Relaxed crystal structures

ZnAlGeN3 (C2221), relaxed in r2SCAN:
{"group": "C222_1", "cell": {"a": 13.116, "b": 4.523, "c": 4.459}, "sites": [["Zn", "4a", 0.0862, 0, 0], ["Ge", "4a", 0.4157, 0, 0], ["Al", "4a", 0.749, 0, 0], ["N", "4b", 0, 0.2752, 0.25], ["N", "8c", 0.1715, 0.7351, 0.2705]]}

ZnGaGeN3 (P21), relaxed in r2SCAN:
{"group": "P2_1", "cell": {"a": 16.424, "b": 5.195, "c": 6.41, "beta": 90.36}, "sites": [["Zn", "2a", 0.0273, -0.0029, 0.6247], ["Zn", "2a", 0.1934, -0.0019, 0.8772], ["Zn", "2a", 0.8622, -0.0026, 0.8736], ["Zn", "2a", 0.6967, 0, 0.6281], ["Ge", "2a", 0.0261, -0.0025, 0.1261], ["Ge", "2a", 0.1921, -0.0015, 0.3793], ["Ge", "2a", 0.8595, -0.0014, 0.3718], ["Ge", "2a", 0.6932, 0.0018, 0.1301], ["Ga", "2a", 0.3603, 0.0011, 0.6234], ["Ga", "2a", 0.3595, 0.001, 0.121], ["Ga", "2a", 0.5279, 0.0027, 0.8773], ["Ga", "2a", 0.5276, 0.0023, 0.3739], ["N", "2a", 0.0219, 0.3561, 0.1102], ["N", "2a", 0.0325, 0.3889, 0.6411], ["N", "2a", 0.1877, 0.3574, 0.3917], ["N", "2a", 0.1987, 0.3907, 0.8649], ["N", "2a", 0.8574, 0.3571, 0.3882], ["N", "2a", 0.8652, 0.39, 0.8578], ["N", "2a", 0.6906, 0.3611, 0.1284], ["N", "2a", 0.6988, 0.394, 0.6296], ["N", "2a", 0.3613, 0.3769, 0.6354], ["N", "2a", 0.3595, 0.3771, 0.109], ["N", "2a", 0.5289, 0.3792, 0.8742], ["N", "2a", 0.5266, 0.3791, 0.3763]]}
